Relaxed structures: Cmmm Ta5B6(111) on P63/mmc SrAgP(10-10)

2 cells of Ta5B6(111) on 3 of SrAgP(10-10), with [10-1] along [1-21-3]; the film is strained by +4.5% and +0.9% in the plane and −0.9% along its normal. The learned potential PET-MAD placed the film on the substrate, for up to three pairs of terminations. DFT then relaxed up to 6 Å on each side of the interface, with the rest of the substrate held and the rest of the film rigid, and the same atoms of each slab alone.

The interface (36 Ag, 72 B, 36 P, 36 Sr and 60 Ta atoms), relaxed in r2SCAN+rVV10:
240
Lattice="4.394 8.2512 0 -8.7879 8.2512 0 0 0 50.4" pbc="T T F"
Ag -2.196 6.186 6.73
Ag 2.198 6.186 6.73
Ag -2.196 14.437 6.73
P -4.392 6.184 7.712
P 0.001 6.184 7.712
P -4.392 14.435 7.712
Sr -2.196 4.12 9.041
Sr -6.587 8.258 9.043
Sr -2.193 8.258 9.043
Sr 2.201 8.258 9.043
Sr -6.59 12.371 9.041
Sr -2.196 12.371 9.041
P 0 2.064 10.142
P -4.394 10.316 10.142
P -0.001 10.316 10.142
Ag -4.396 6.186 10.243
Ag -0.002 6.187 10.243
Ag -4.395 14.438 10.243
Ag -2.195 2.063 11.505
P -6.593 6.192 11.505
P -2.199 6.192 11.505
P 2.195 6.192 11.505
Ag -6.589 10.314 11.505
Ag -2.195 10.314 11.505
Sr 0 0 12.77
Sr -4.394 4.126 12.77
Sr 0 4.126 12.77
Sr -4.394 8.251 12.77
Sr 0 8.251 12.77
Sr -4.394 12.377 12.77
P -2.197 2.063 14.038
Ag -6.591 6.188 14.038
Ag -2.197 6.188 14.038
Ag 2.197 6.188 14.038
P -6.591 10.314 14.038
P -2.197 10.314 14.038
Ag 0 2.063 15.306
P -4.394 6.188 15.306
P 0 6.188 15.306
Ag -4.394 10.314 15.306
Ag 0 10.314 15.306
P -4.394 14.44 15.306
Sr -2.197 4.126 16.575
Sr 2.197 4.126 16.575
Sr -6.591 8.251 16.575
Sr -2.197 8.251 16.575
Sr 2.197 8.251 16.575
Sr -2.197 12.377 16.575
P 0 2.063 17.843
Ag -4.394 6.188 17.843
Ag 0 6.188 17.843
P -4.394 10.314 17.843
P 0 10.314 17.843
Ag -4.394 14.44 17.843
Ag -2.197 2.063 19.112
P -6.591 6.188 19.112
P -2.197 6.188 19.112
P 2.197 6.188 19.112
Ag -6.591 10.314 19.112
Ag -2.197 10.314 19.112
Sr 0 0 20.38
Sr -4.394 4.126 20.38
Sr 0 4.126 20.38
Sr -4.394 8.251 20.38
Sr 0 8.251 20.38
Sr -4.394 12.377 20.38
P -2.197 2.063 21.649
Ag -6.591 6.188 21.649
Ag -2.197 6.188 21.649
Ag 2.197 6.188 21.649
P -6.591 10.314 21.649
P -2.197 10.314 21.649
Ag 0 2.063 22.917
P -4.394 6.188 22.917
P 0 6.188 22.917
Ag -4.394 10.314 22.917
Ag 0 10.314 22.917
P -4.394 14.44 22.917
Sr -2.197 4.126 24.185
Sr 2.197 4.126 24.185
Sr -6.591 8.251 24.185
Sr -2.197 8.251 24.185
Sr 2.197 8.251 24.185
Sr -2.197 12.377 24.185
P -0.055 2.057 25.448
Ag -4.383 6.249 25.396
Ag -4.408 14.451 25.446
Ag 0.003 6.09 25.465
P -4.364 10.277 25.454
P 0.018 10.262 25.525
Ag -6.607 10.41 26.463
P -2.201 6.137 26.734
P 2.187 6.142 26.737
Ag -2.216 10.33 26.674
P -2.171 14.403 26.705
Ag 2.235 10.061 26.866
Sr -4.4 4.192 27.712
Sr -0.069 7.988 28.007
Sr -8.461 8.207 27.99
Sr -4.339 8.086 28.056
Sr -4.486 12.601 28.06
Sr -0.031 4.107 28.337
P -6.396 10.271 28.818
Ag 2.275 9.309 29.547
P -2.909 3.432 30.058
P -1.957 9.056 30.105
Ag -4.32 10.324 30.247
Ag -1.8 11.676 30.319
B -0.35 0.685 30.997
B 1.815 4.888 30.983
Ta -7.271 10.596 31.105
B -7.654 8.153 31.18
B -5.456 12.413 31.192
Ta -5.134 14.784 31.194
B -1.589 7.745 31.558
Ta 0.143 9.641 31.638
B -3.9 3.785 31.687
B 0.253 4.359 31.702
Ta -2.091 5.43 31.683
B 2.447 8.477 31.836
Ta -1.429 2.629 31.915
B -7.131 6.714 31.919
Ta 0.71 6.755 31.875
B -5.175 10.962 32.281
Ta -5.62 8.533 32.386
Ta -3.455 12.729 32.355
B -3.263 7.35 32.478
Ta -2.776 9.781 32.536
Ta -5.017 5.688 32.554
B -1.01 11.531 32.574
B 0.515 2.984 33.158
B 2.676 7.108 33.171
Ta 0.195 0.512 33.301
Ta 2.364 4.613 33.305
B -6.657 10.419 33.35
B -4.517 14.553 33.38
B -2.924 6.004 33.805
B -0.719 10.121 33.794
Ta -3.342 3.595 33.918
Ta -1.16 7.734 33.864
Ta -0.587 4.867 34.055
B 1.147 6.61 34.145
Ta 1.603 9.008 34.06
B -1.006 2.475 34.182
B -6.403 9.045 34.514
B -4.207 13.183 34.52
Ta -6.856 6.67 34.569
Ta -4.642 10.801 34.581
Ta -4.075 7.918 34.743
Ta -1.883 12.036 34.739
B -4.5 5.531 34.831
B -2.307 9.65 34.823
B -0.782 1.107 35.387
B 1.412 5.241 35.381
Ta 1.142 2.766 35.486
Ta 3.322 6.897 35.479
B -7.92 8.562 35.57
B -5.731 12.687 35.571
B -1.988 8.263 36.047
B -4.196 4.14 36.057
Ta -2.412 5.864 36.132
Ta -0.219 9.984 36.131
Ta -1.851 3.001 36.32
Ta 0.34 7.125 36.315
B -0.089 4.724 36.386
B 2.108 8.849 36.386
Ta -5.92 8.941 36.825
B -5.486 11.337 36.752
Ta -3.723 13.067 36.825
B -3.289 15.463 36.752
Ta -5.35 6.061 37.003
Ta -3.153 10.186 37.003
B -3.569 7.779 37.078
B -1.372 11.904 37.078
B 0.161 3.359 37.597
B 2.358 7.485 37.597
Ta -0.122 0.908 37.689
Ta 2.075 5.033 37.689
B -6.994 10.829 37.779
B -4.797 14.954 37.779
B -3.262 6.411 38.299
B -1.065 10.537 38.299
Ta -3.679 4.005 38.374
Ta -1.482 8.13 38.374
B -1.348 2.854 38.624
Ta -0.914 5.248 38.553
B 0.849 6.979 38.624
Ta 1.283 9.374 38.553
Ta -7.188 7.074 39.05
B -6.763 9.47 38.976
Ta -4.991 11.2 39.05
B -4.566 13.595 38.976
Ta -4.414 8.328 39.218
Ta -2.217 12.454 39.218
B -4.826 5.921 39.297
B -2.629 10.047 39.297
B -1.104 1.5 39.854
B 1.093 5.626 39.854
Ta 0.804 3.17 39.958
Ta 3.001 7.296 39.958
B -8.269 8.96 40.026
B -6.072 13.086 40.026
B -4.527 4.527 40.531
B -2.33 8.652 40.531
Ta -2.753 6.25 40.615
Ta -0.556 10.376 40.615
Ta -2.203 3.38 40.759
Ta -0.006 7.505 40.759
B -0.422 5.102 40.877
B 1.775 9.227 40.877
B -8.021 7.586 41.214
B -5.824 11.711 41.214
Ta -6.228 9.312 41.251
Ta -4.031 13.437 41.251
Ta -5.697 6.454 41.413
Ta -3.499 10.58 41.413
B -3.92 8.178 41.523
B -1.723 12.303 41.523
Ta -0.445 1.29 42.139
Ta 1.752 5.416 42.139
B -0.205 3.755 42.24
B 1.992 7.881 42.24
B 1.432 2.961 42.449
B 3.629 7.087 42.449
Ta -4.052 4.376 42.806
Ta -1.855 8.502 42.806
Ta -1.283 5.667 42.949
B -3.601 6.744 42.91
Ta 0.914 9.792 42.949
B -1.404 10.87 42.91
B -1.81 3.286 43.039
B 0.387 7.412 43.039
Ta -7.447 7.43 43.431
B -6.915 9.77 43.424
Ta -5.25 11.556 43.431
B -4.718 13.896 43.424
Ta -4.742 8.692 43.613
Ta -2.545 12.818 43.613
B -5.277 6.343 43.69
B -3.08 10.469 43.69

The strained slab of Cmmm Ta5B6(111) alone (72 B and 60 Ta atoms), relaxed in r2SCAN+rVV10:
132
Lattice="4.394 8.2512 0 -8.7879 8.2512 0 0 0 25.92" pbc="T T F"
B -0.386 0.693 6.61
B 1.811 4.819 6.61
B -7.668 8.173 6.754
Ta -7.305 10.607 6.817
B -5.471 12.299 6.754
Ta -5.108 14.732 6.817
B -3.732 3.696 7.258
B 0.198 4.352 7.251
Ta -2.058 5.46 7.344
B -1.535 7.822 7.258
B 2.395 8.478 7.251
Ta 0.139 9.585 7.344
Ta -1.483 2.593 7.502
B -7.1 6.707 7.482
Ta 0.714 6.719 7.502
B -4.903 10.833 7.482
Ta -5.606 8.554 7.944
Ta -3.409 12.68 7.944
B -3.21 7.416 7.997
B -1.013 11.541 7.997
Ta -4.946 5.644 8.146
Ta -2.749 9.769 8.146
B 0.491 2.938 8.776
B 2.688 7.063 8.776
Ta 0.195 0.464 8.918
Ta 2.392 4.59 8.918
B -6.701 10.379 8.973
B -4.504 14.504 8.973
B -2.908 5.972 9.428
B -0.711 10.097 9.428
Ta -3.323 3.571 9.535
Ta -1.126 7.697 9.535
Ta -0.586 4.829 9.669
Ta 1.611 8.954 9.669
B -1.021 2.428 9.768
B 1.176 6.553 9.768
B -6.387 9.008 10.107
B -4.19 13.133 10.107
Ta -6.835 6.634 10.16
Ta -4.638 10.76 10.16
Ta -4.055 7.88 10.329
Ta -1.858 12.006 10.329
B -4.479 5.497 10.427
B -2.282 9.622 10.427
B -0.769 1.071 10.989
B 1.428 5.197 10.989
Ta 1.143 2.72 11.081
Ta 3.34 6.845 11.081
B -7.912 8.516 11.175
B -5.715 12.642 11.175
B -4.188 4.105 11.664
Ta -2.402 5.822 11.743
B -1.991 8.23 11.664
Ta -0.205 9.947 11.743
Ta -1.838 2.957 11.921
Ta 0.359 7.082 11.921
B -0.076 4.683 11.987
B 2.121 8.808 11.987
Ta -5.907 8.9 12.425
B -5.473 11.296 12.353
Ta -3.71 13.026 12.425
B -3.276 15.422 12.353
Ta -5.337 6.019 12.604
Ta -3.14 10.145 12.604
B -3.556 7.737 12.679
B -1.359 11.863 12.679
B 0.175 3.318 13.198
B 2.371 7.444 13.198
Ta -0.109 0.867 13.29
Ta 2.088 4.992 13.29
B -6.981 10.788 13.38
B -4.784 14.913 13.38
B -3.249 6.37 13.899
B -1.052 10.496 13.899
Ta -3.666 3.964 13.975
Ta -1.469 8.089 13.975
B -1.335 2.812 14.225
Ta -0.901 5.207 14.153
B 0.862 6.938 14.225
Ta 1.296 9.333 14.153
B -6.75 9.428 14.576
B -4.553 13.554 14.576
Ta -7.174 7.033 14.65
Ta -4.977 11.159 14.65
Ta -4.401 8.287 14.819
Ta -2.203 12.413 14.819
B -4.813 5.88 14.898
B -2.616 10.006 14.898
B -1.091 1.459 15.454
B 1.106 5.585 15.454
Ta 0.818 3.129 15.559
Ta 3.015 7.255 15.559
B -8.256 8.919 15.627
B -6.059 13.045 15.627
B -4.514 4.485 16.131
B -2.317 8.611 16.131
Ta -2.74 6.209 16.216
Ta -0.543 10.335 16.216
Ta -2.19 3.339 16.36
Ta 0.007 7.464 16.36
B -0.409 5.061 16.478
B 1.788 9.186 16.478
B -8.008 7.545 16.815
B -5.811 11.67 16.815
Ta -6.215 9.271 16.852
Ta -4.018 13.396 16.852
Ta -5.683 6.413 17.014
Ta -3.486 10.539 17.014
B -3.907 8.137 17.123
B -1.71 12.262 17.123
Ta -0.432 1.249 17.74
Ta 1.765 5.375 17.74
B -0.191 3.714 17.841
B 2.006 7.84 17.841
B 1.445 2.92 18.05
B 3.642 7.045 18.05
Ta -4.039 4.335 18.406
Ta -1.842 8.461 18.406
Ta -1.27 5.626 18.549
B -3.588 6.703 18.511
Ta 0.927 9.751 18.549
B -1.391 10.829 18.511
B -1.797 3.245 18.64
B 0.4 7.371 18.64
Ta -7.434 7.389 19.032
B -6.902 9.729 19.024
Ta -5.237 11.514 19.032
B -4.705 13.855 19.024
Ta -4.729 8.651 19.213
Ta -2.532 12.777 19.213
B -5.264 6.302 19.291
B -3.067 10.428 19.291
